Relaxed structures from a DFT study of Cu at the coincidence interface of Ir(111) with Ta-terminated WC-type TaN(0001)

They can include metastable forms and reference structures, such as a clean host or a free molecule. Learned potentials proposed many of the starting structures, and made any amorphous part.

A slab (CuIr96N39Ta52, net moment 2.8 μB), relaxed in r2SCAN with the first 42 atoms held:
188
Lattice="10.8748 0 0 -5.4374 9.4178 0 0 0 34.94" pbc="T T F"
N 0.794 2.904 13.614
N 3.691 3.576 13.62
N -1.304 5.081 13.62
N 1.628 5.771 13.597
N 4.528 6.481 13.614
N -0.437 7.926 13.614
N 2.497 8.654 13.62
N 2.89 0.687 13.651
N 5.841 1.395 13.658
N 8.748 2.189 13.658
N 6.608 4.309 13.658
N -3.405 7.219 13.651
N 5.399 9.405 13.651
Ta 4.644 0.145 15.103
Ta 7.623 0.894 15.105
Ta -0.446 1.777 15.103
Ta 2.394 2.377 15.102
Ta 5.282 3.017 15.105
Ta 8.292 3.983 15.105
Ta 0.354 4.648 15.075
Ta 3.237 5.228 15.075
Ta 6.123 5.971 15.103
Ta -1.693 6.804 15.102
Ta 1.293 7.435 15.075
Ta 4.184 8.131 15.102
Ta -3.809 8.91 15.086
Ir 1.628 5.771 17.238
Ir 1.616 1.017 17.322
Ir 0.355 3.316 17.318
Ir 3.124 3.526 17.295
Ir -1.064 5.597 17.295
Ir 4.391 5.895 17.318
Ir 0.139 8.101 17.318
Ir 5.751 8.137 17.322
Ir -2.483 8.158 17.322
Ir 2.824 8.189 17.295
Ir 9.727 0.962 17.374
Ir 4.289 1.16 17.374
Ir 7.18 5.771 17.374
Ir 6.96 1.103 17.509
Ir 8.442 3.304 17.509
Ir 5.795 3.487 17.509
Cu 4.14 1.908 4.658
Ta 4.572 0.161 6.498
Ta 7.495 0.939 6.497
Ta -0.467 1.663 6.511
Ta 2.408 2.402 6.497
Ta 5.433 3.155 6.5
Ta 8.314 3.843 6.51
Ta 0.371 4.555 6.504
Ta 3.298 5.298 6.491
Ta 6.229 6.015 6.511
Ta -1.713 6.738 6.508
Ta 1.213 7.46 6.505
Ta 4.138 8.186 6.503
Ta -3.817 8.901 6.498
N 2.879 0.692 7.954
N 5.818 1.422 7.955
N 8.739 2.148 7.97
N 0.775 2.876 7.974
N 3.718 3.601 7.95
N 6.658 4.333 7.979
N -1.302 5.046 7.971
N 1.628 5.771 7.961
N 4.556 6.498 7.965
N -3.394 7.22 7.97
N -0.46 7.928 7.974
N 2.469 8.669 7.965
N 5.392 9.392 7.968
Ta 3.302 5.284 9.348
Ta 4.557 0.216 9.355
Ta 7.484 0.942 9.359
Ta -0.464 1.666 9.364
Ta 2.466 2.387 9.352
Ta 5.391 3.111 9.356
Ta 8.319 3.84 9.365
Ta 0.372 4.564 9.354
Ta 6.227 6.014 9.364
Ta -1.72 6.736 9.361
Ta 1.213 7.461 9.354
Ta 4.139 8.187 9.358
Ta -3.808 8.911 9.359
N 2.886 0.697 10.794
N 5.815 1.421 10.795
N 8.738 2.153 10.8
N 0.793 2.872 10.79
N 3.721 3.589 10.785
N 6.642 4.319 10.801
N -1.307 5.048 10.791
N 1.629 5.77 10.778
N 4.555 6.495 10.789
N -3.395 7.219 10.799
N -0.463 7.944 10.79
N 2.47 8.673 10.79
N 5.394 9.396 10.799
Ta 4.565 0.209 12.23
Ta 7.494 0.944 12.236
Ta -0.461 1.677 12.232
Ta 2.466 2.384 12.224
Ta 5.39 3.104 12.235
Ta 8.312 3.845 12.238
Ta 0.371 4.569 12.213
Ta 3.297 5.282 12.212
Ta 6.218 6.008 12.233
Ta -1.724 6.739 12.228
Ta 1.217 7.461 12.213
Ta 4.142 8.189 12.227
Ta -3.809 8.91 12.233
Ir 0.256 0.257 19.609
Ir 2.977 0.299 19.609
Ir 8.369 0.262 19.647
Ir 1.657 2.651 19.619
Ir 4.362 2.689 19.647
Ir -2.408 4.945 19.648
Ir 0.296 4.965 19.613
Ir 2.992 5.02 19.614
Ir -3.784 7.34 19.609
Ir -1.087 7.307 19.62
Ir 1.597 7.329 19.614
Ir 4.317 7.356 19.619
Ir 5.651 0.264 19.651
Ir -1.048 2.591 19.65
Ir 7.067 2.631 19.712
Ir 5.722 5.043 19.65
Ir 0.289 1.834 21.839
Ir 2.995 1.851 21.842
Ir -1.068 4.182 21.845
Ir 1.645 4.2 21.836
Ir 4.356 4.229 21.845
Ir -2.447 6.55 21.842
Ir 0.262 6.544 21.836
Ir 2.984 6.57 21.836
Ir 5.711 6.579 21.839
Ir -3.807 8.91 21.831
Ir -1.11 8.901 21.84
Ir 1.603 8.903 21.846
Ir 4.343 8.913 21.842
Ir 5.696 1.848 21.861
Ir 8.433 1.836 21.86
Ir 7.075 4.212 21.86
Ir 1.632 1.061 24.075
Ir 4.346 1.057 24.072
Ir 7.066 1.059 24.069
Ir 9.793 1.062 24.071
Ir 0.276 3.417 24.067
Ir 2.991 3.417 24.066
Ir 5.706 3.42 24.069
Ir 8.431 3.417 24.068
Ir -1.089 5.77 24.066
Ir 1.63 5.771 24.057
Ir 4.346 5.777 24.067
Ir 7.064 5.777 24.071
Ir -2.45 8.125 24.075
Ir 0.268 8.122 24.067
Ir 2.988 8.128 24.066
Ir 5.708 8.128 24.075
Ir 0.274 0.278 26.281
Ir 2.99 0.276 26.281
Ir 5.708 0.276 26.278
Ir 8.429 0.278 26.276
Ir -1.085 2.633 26.278
Ir 1.634 2.633 26.278
Ir 4.349 2.631 26.276
Ir 7.068 2.633 26.276
Ir -2.448 4.987 26.276
Ir 0.273 4.986 26.276
Ir 2.99 4.989 26.275
Ir 5.707 4.989 26.278
Ir -3.808 7.342 26.281
Ir -1.089 7.338 26.279
Ir 1.629 7.34 26.276
Ir 4.348 7.344 26.279
Ir 5.709 1.847 28.448
Ir 8.429 1.848 28.448
Ir -1.087 4.201 28.448
Ir 1.634 4.202 28.448
Ir 4.352 4.202 28.448
Ir 7.069 4.202 28.448
Ir 0.271 6.555 28.448
Ir 2.99 6.558 28.447
Ir 1.63 8.912 28.448
Ir 0.274 1.849 28.45
Ir 2.993 1.846 28.451
Ir -2.449 6.555 28.451
Ir 5.708 6.557 28.451
Ir -3.806 8.911 28.453
Ir -1.087 8.909 28.451
Ir 4.35 8.914 28.452

A slab (CuIr95N39Ta52, net moment 3.9 μB), relaxed in r2SCAN with the first 42 atoms held:
187
Lattice="10.8748 0 0 -5.4374 9.4178 0 0 0 34.94" pbc="T T F"
N 0.794 2.904 13.614
N 3.691 3.576 13.62
N -1.304 5.081 13.62
N 1.628 5.771 13.597
N 4.528 6.481 13.614
N -0.437 7.926 13.614
N 2.497 8.654 13.62
N 2.89 0.687 13.651
N 5.841 1.395 13.658
N 8.748 2.189 13.658
N 6.608 4.309 13.658
N -3.405 7.219 13.651
N 5.399 9.405 13.651
Ta 4.644 0.145 15.103
Ta 7.623 0.894 15.105
Ta -0.446 1.777 15.103
Ta 2.394 2.377 15.102
Ta 5.282 3.017 15.105
Ta 8.292 3.983 15.105
Ta 0.354 4.648 15.075
Ta 3.237 5.228 15.075
Ta 6.123 5.971 15.103
Ta -1.693 6.804 15.102
Ta 1.293 7.435 15.075
Ta 4.184 8.131 15.102
Ta -3.809 8.91 15.086
Ir 1.628 5.771 17.238
Ir 1.616 1.017 17.322
Ir 0.355 3.316 17.318
Ir 3.124 3.526 17.295
Ir -1.064 5.597 17.295
Ir 4.391 5.895 17.318
Ir 0.139 8.101 17.318
Ir 5.751 8.137 17.322
Ir -2.483 8.158 17.322
Ir 2.824 8.189 17.295
Ir 9.727 0.962 17.374
Ir 4.289 1.16 17.374
Ir 7.18 5.771 17.374
Ir 6.96 1.103 17.509
Ir 8.442 3.304 17.509
Ir 5.795 3.487 17.509
Ta 4.556 0.216 6.505
Ta 7.484 0.942 6.506
Ta -0.464 1.665 6.505
Ta 2.465 2.388 6.504
Ta 5.393 3.113 6.506
Ta 8.319 3.838 6.506
Ta 0.372 4.562 6.5
Ta 3.302 5.287 6.5
Ta 6.229 6.012 6.505
Ta -1.72 6.736 6.504
Ta 1.209 7.462 6.5
Ta 4.138 8.186 6.504
Ta -3.809 8.909 6.507
N 2.883 0.697 7.97
N 5.811 1.423 7.97
N 8.739 2.149 7.97
N 0.792 2.872 7.966
N 3.72 3.595 7.966
N 6.646 4.321 7.97
N -1.302 5.046 7.966
N 1.628 5.77 7.961
N 4.557 6.495 7.966
N -3.393 7.22 7.97
N -0.464 7.944 7.966
N 2.466 8.67 7.966
N 5.394 9.394 7.97
Ta 4.557 0.215 9.36
Ta 7.486 0.942 9.361
Ta -0.463 1.667 9.36
Ta 2.465 2.388 9.357
Ta 5.393 3.112 9.361
Ta 8.318 3.84 9.361
Ta 0.372 4.564 9.351
Ta 3.301 5.286 9.351
Ta 6.227 6.012 9.36
Ta -1.72 6.737 9.357
Ta 1.211 7.462 9.351
Ta 4.139 8.187 9.357
Ta -3.809 8.91 9.362
N 2.886 0.696 10.799
N 5.815 1.421 10.8
N 8.738 2.153 10.799
N 0.792 2.873 10.789
N 3.721 3.59 10.789
N 6.643 4.319 10.799
N -1.307 5.048 10.789
N 1.628 5.771 10.778
N 4.556 6.495 10.789
N -3.395 7.218 10.799
N -0.463 7.943 10.789
N 2.47 8.673 10.789
N 5.394 9.397 10.799
Ta 4.565 0.209 12.232
Ta 7.494 0.944 12.236
Ta -0.461 1.677 12.232
Ta 2.466 2.384 12.226
Ta 5.391 3.104 12.236
Ta 8.312 3.846 12.236
Ta 0.37 4.569 12.212
Ta 3.297 5.282 12.212
Ta 6.218 6.008 12.232
Ta -1.724 6.738 12.226
Ta 1.217 7.461 12.212
Ta 4.142 8.189 12.226
Ta -3.809 8.91 12.234
Ir 0.256 0.257 19.607
Ir 2.977 0.298 19.607
Ir 8.367 0.262 19.648
Ir 1.656 2.65 19.617
Ir 4.363 2.689 19.647
Ir -2.409 4.943 19.648
Ir 0.294 4.965 19.613
Ir 2.992 5.019 19.614
Ir -3.786 7.34 19.607
Ir -1.088 7.307 19.617
Ir 1.597 7.329 19.614
Ir 4.318 7.356 19.617
Ir 5.651 0.264 19.651
Ir -1.05 2.591 19.652
Ir 7.066 2.631 19.721
Ir 5.721 5.041 19.651
Ir 0.289 1.833 21.836
Ir 2.993 1.85 21.838
Ir -1.069 4.182 21.844
Ir 1.644 4.199 21.834
Ir 4.353 4.228 21.844
Ir 0.261 6.543 21.834
Ir -2.448 6.55 21.839
Ir 2.982 6.569 21.833
Ir 5.709 6.579 21.836
Ir -3.809 8.91 21.834
Ir -1.112 8.899 21.836
Ir 1.602 8.901 21.844
Ir 4.343 8.912 21.839
Ir 5.692 1.845 21.87
Ir 8.435 1.833 21.87
Ir 7.073 4.215 21.87
Ir 1.63 1.058 24.075
Ir 4.346 1.056 24.067
Ir 7.065 1.053 24.074
Ir 9.789 1.063 24.068
Ir 0.275 3.414 24.065
Ir 2.988 3.414 24.064
Ir 5.7 3.421 24.075
Ir 8.433 3.419 24.074
Ir -1.091 5.77 24.064
Ir 1.628 5.77 24.055
Ir 4.346 5.777 24.066
Ir 7.063 5.773 24.067
Ir -2.454 8.125 24.075
Ir 0.265 8.121 24.066
Ir 2.989 8.126 24.064
Ir 5.708 8.128 24.075
Ir 0.286 0.269 26.292
Ir 2.974 0.266 26.291
Ir 5.7 0.277 26.273
Ir 8.432 0.28 26.272
Ir -1.086 2.625 26.273
Ir 1.633 2.617 26.282
Ir 4.348 2.623 26.271
Ir 7.066 2.631 26.276
Ir -2.456 4.991 26.271
Ir 0.271 4.985 26.27
Ir 2.989 4.986 26.269
Ir 5.711 4.991 26.273
Ir -1.102 7.344 26.282
Ir 1.628 7.339 26.27
Ir 4.359 7.349 26.282
Ir -3.81 7.358 26.291
Ir 5.699 1.839 28.445
Ir 8.435 1.843 28.444
Ir 0.263 1.874 28.44
Ir 2.997 1.867 28.441
Ir -1.09 4.2 28.443
Ir 1.632 4.197 28.445
Ir 4.35 4.2 28.444
Ir 7.067 4.211 28.444
Ir -2.434 6.535 28.44
Ir 5.689 6.538 28.441
Ir 0.267 6.554 28.445
Ir 2.993 6.56 28.444
Ir -1.064 8.902 28.44
Ir 1.629 8.911 28.444
Ir 4.324 8.906 28.441
Cu -3.808 8.909 28.543

A slab (CuIr95N39Ta52, net moment 3.9 μB), relaxed in r2SCAN with the first 42 atoms held:
187
Lattice="10.8748 0 0 -5.4374 9.4178 0 0 0 34.94" pbc="T T F"
N 0.794 2.904 13.614
N 3.691 3.576 13.62
N -1.304 5.081 13.62
N 1.628 5.771 13.597
N 4.528 6.481 13.614
N -0.437 7.926 13.614
N 2.497 8.654 13.62
N 2.89 0.687 13.651
N 5.841 1.395 13.658
N 8.748 2.189 13.658
N 6.608 4.309 13.658
N -3.405 7.219 13.651
N 5.399 9.405 13.651
Ta 4.644 0.145 15.103
Ta 7.623 0.894 15.105
Ta -0.446 1.777 15.103
Ta 2.394 2.377 15.102
Ta 5.282 3.017 15.105
Ta 8.292 3.983 15.105
Ta 0.354 4.648 15.075
Ta 3.237 5.228 15.075
Ta 6.123 5.971 15.103
Ta -1.693 6.804 15.102
Ta 1.293 7.435 15.075
Ta 4.184 8.131 15.102
Ta -3.809 8.91 15.086
Ir 1.628 5.771 17.238
Ir 1.616 1.017 17.322
Ir 0.355 3.316 17.318
Ir 3.124 3.526 17.295
Ir -1.064 5.597 17.295
Ir 4.391 5.895 17.318
Ir 0.139 8.101 17.318
Ir 5.751 8.137 17.322
Ir -2.483 8.158 17.322
Ir 2.824 8.189 17.295
Ir 9.727 0.962 17.374
Ir 4.289 1.16 17.374
Ir 7.18 5.771 17.374
Ir 6.96 1.103 17.509
Ir 8.442 3.304 17.509
Ir 5.795 3.487 17.509
Ta 4.556 0.216 6.506
Ta 7.484 0.942 6.506
Ta -0.464 1.665 6.506
Ta 2.465 2.388 6.504
Ta 5.393 3.113 6.506
Ta 8.319 3.838 6.506
Ta 0.372 4.562 6.5
Ta 3.302 5.287 6.5
Ta 6.229 6.012 6.506
Ta -1.72 6.736 6.504
Ta 1.209 7.462 6.5
Ta 4.138 8.186 6.504
Ta -3.809 8.91 6.507
N 2.883 0.697 7.97
N 5.811 1.423 7.971
N 8.739 2.149 7.971
N 0.792 2.872 7.966
N 3.72 3.595 7.966
N 6.646 4.321 7.971
N -1.302 5.046 7.966
N 1.628 5.77 7.961
N 4.557 6.495 7.966
N -3.393 7.22 7.97
N -0.464 7.944 7.966
N 2.466 8.67 7.966
N 5.394 9.394 7.97
Ta 4.557 0.215 9.36
Ta 7.486 0.942 9.361
Ta -0.463 1.667 9.36
Ta 2.465 2.388 9.357
Ta 5.393 3.112 9.361
Ta 8.318 3.84 9.361
Ta 0.372 4.564 9.351
Ta 3.301 5.286 9.351
Ta 6.227 6.012 9.36
Ta -1.72 6.737 9.357
Ta 1.211 7.462 9.351
Ta 4.139 8.187 9.357
Ta -3.809 8.91 9.362
N 2.886 0.696 10.799
N 5.815 1.421 10.8
N 8.738 2.153 10.799
N 0.792 2.873 10.789
N 3.721 3.59 10.789
N 6.643 4.319 10.799
N -1.307 5.048 10.789
N 1.628 5.771 10.778
N 4.556 6.495 10.789
N -3.395 7.218 10.799
N -0.463 7.943 10.789
N 2.47 8.673 10.789
N 5.394 9.397 10.799
Ta 4.565 0.209 12.232
Ta 7.494 0.944 12.236
Ta -0.462 1.677 12.231
Ta 2.466 2.384 12.226
Ta 5.391 3.104 12.236
Ta 8.312 3.846 12.236
Ta 0.37 4.569 12.212
Ta 3.297 5.282 12.212
Ta 6.218 6.008 12.232
Ta -1.723 6.738 12.226
Ta 1.217 7.461 12.212
Ta 4.142 8.189 12.226
Ta -3.809 8.91 12.234
Ir 0.258 0.259 19.609
Ir 2.976 0.3 19.608
Ir 5.648 0.266 19.649
Ir -1.048 2.591 19.648
Ir 1.657 2.652 19.617
Ir 4.362 2.69 19.645
Ir 0.296 4.965 19.609
Ir 2.993 5.019 19.613
Ir 5.722 5.043 19.648
Ir -3.784 7.342 19.606
Ir -1.088 7.309 19.616
Ir 1.594 7.328 19.622
Ir 4.324 7.353 19.627
Ir 8.37 0.271 19.655
Ir 7.064 2.633 19.71
Ir -2.409 4.945 19.65
Ir 0.288 1.835 21.838
Ir 2.994 1.852 21.841
Ir -1.073 4.184 21.847
Ir 1.643 4.2 21.834
Ir 4.355 4.229 21.844
Ir -2.447 6.547 21.844
Ir 0.258 6.544 21.838
Ir 2.982 6.572 21.832
Ir 5.712 6.579 21.842
Ir -3.808 8.911 21.83
Ir -1.112 8.902 21.838
Ir 1.602 8.903 21.84
Ir 4.34 8.913 21.838
Ir 8.431 1.838 21.863
Ir 5.695 1.85 21.86
Ir 7.077 4.214 21.863
Ir 1.632 1.063 24.072
Ir 4.343 1.058 24.068
Ir 7.064 1.059 24.065
Ir 9.793 1.062 24.069
Ir 0.264 3.423 24.071
Ir 2.99 3.417 24.062
Ir 5.715 3.428 24.072
Ir 8.429 3.409 24.067
Ir -1.084 5.774 24.063
Ir 1.63 5.772 24.054
Ir 4.343 5.777 24.065
Ir 7.056 5.781 24.071
Ir -2.451 8.113 24.078
Ir 0.267 8.124 24.064
Ir 2.987 8.128 24.062
Ir 5.707 8.131 24.072
Cu -2.449 4.988 26.219
Ir 0.274 0.28 26.277
Ir 2.988 0.276 26.282
Ir 5.705 0.278 26.272
Ir 8.427 0.275 26.265
Ir -1.086 2.627 26.278
Ir 1.631 2.634 26.28
Ir 4.348 2.633 26.276
Ir 7.064 2.626 26.276
Ir 0.278 4.989 26.276
Ir 2.989 4.987 26.271
Ir 5.7 4.991 26.278
Ir -3.814 7.348 26.282
Ir -1.086 7.344 26.28
Ir 1.631 7.343 26.265
Ir 4.342 7.347 26.266
Ir 0.267 1.85 28.448
Ir 5.71 1.847 28.446
Ir 8.426 1.858 28.433
Ir -1.106 4.212 28.403
Ir 1.631 4.206 28.444
Ir 4.35 4.208 28.446
Ir 7.082 4.212 28.402
Ir -2.451 6.537 28.408
Ir 0.261 6.551 28.433
Ir 2.989 6.56 28.442
Ir 5.714 6.553 28.436
Ir -1.087 8.908 28.447
Ir 1.628 8.912 28.442
Ir 4.347 8.914 28.446
Ir 2.991 1.847 28.451
Ir -3.812 8.909 28.451
